Relaxed crystal structures

Ag3Se4Cl (R3m), relaxed in r2SCAN+rVV10:
{"group": "R3m", "cell": {"a": 7.863, "c": 11.911}, "sites": [["Ag", "9b", 0.1376, 0.8624, 0], ["Se", "3a", 0, 0, 0.6832], ["Se", "9b", 0.1534, 0.8466, 0.7782], ["Cl", "3a", 0, 0, 0.305]]}

Ag2BrCl (P4/mmm), relaxed in r2SCAN+rVV10:
{"group": "P4/mmm", "cell": {"a": 3.983, "c": 5.605}, "sites": [["Ag", "1a", 0, 0, 0], ["Ag", "1d", 0.5, 0.5, 0.5], ["Cl", "1c", 0.5, 0.5, 0], ["Br", "1b", 0, 0, 0.5]]}

YAg3Cl6 (R-3), relaxed in r2SCAN+rVV10:
{"group": "R-3", "cell": {"a": 6.803, "c": 18.036}, "sites": [["Y", "3a", 0, 0, 0], ["Ag", "3b", 0, 0, 0.5], ["Ag", "6c", 0, 0, 0.3239], ["Cl", "18f", 0.3174, -0.0043, 0.0837]]}

Ag3ICl2 (Cmcm), relaxed in r2SCAN+rVV10:
{"group": "Cmcm", "cell": {"a": 12.395, "b": 7.141, "c": 6.357}, "sites": [["Ag", "4a", 0, 0, 0], ["Ag", "8e", 0.3168, 0, 0], ["I", "4c", 0, 0.3297, 0.25], ["Cl", "8g", 0.3306, 0.3292, 0.25]]}

Ag3ICl2 (Cmcm), relaxed in PBEsol:
{"group": "Cmcm", "cell": {"a": 12.551, "b": 7.195, "c": 6.043}, "sites": [["Ag", "4a", 0, 0, 0], ["Ag", "8e", 0.3206, 0, 0], ["I", "4c", 0, 0.3282, 0.25], ["Cl", "8g", 0.3287, 0.332, 0.25]]}

Ag3I2Cl (Cmcm), relaxed in r2SCAN+rVV10:
{"group": "Cmcm", "cell": {"a": 13.08, "b": 7.279, "c": 6.542}, "sites": [["Ag", "4a", 0, 0, 0], ["Ag", "8e", 0.3535, 0, 0], ["Cl", "4c", 0, 0.3305, 0.25], ["I", "8g", 0.3352, 0.3274, 0.25]]}
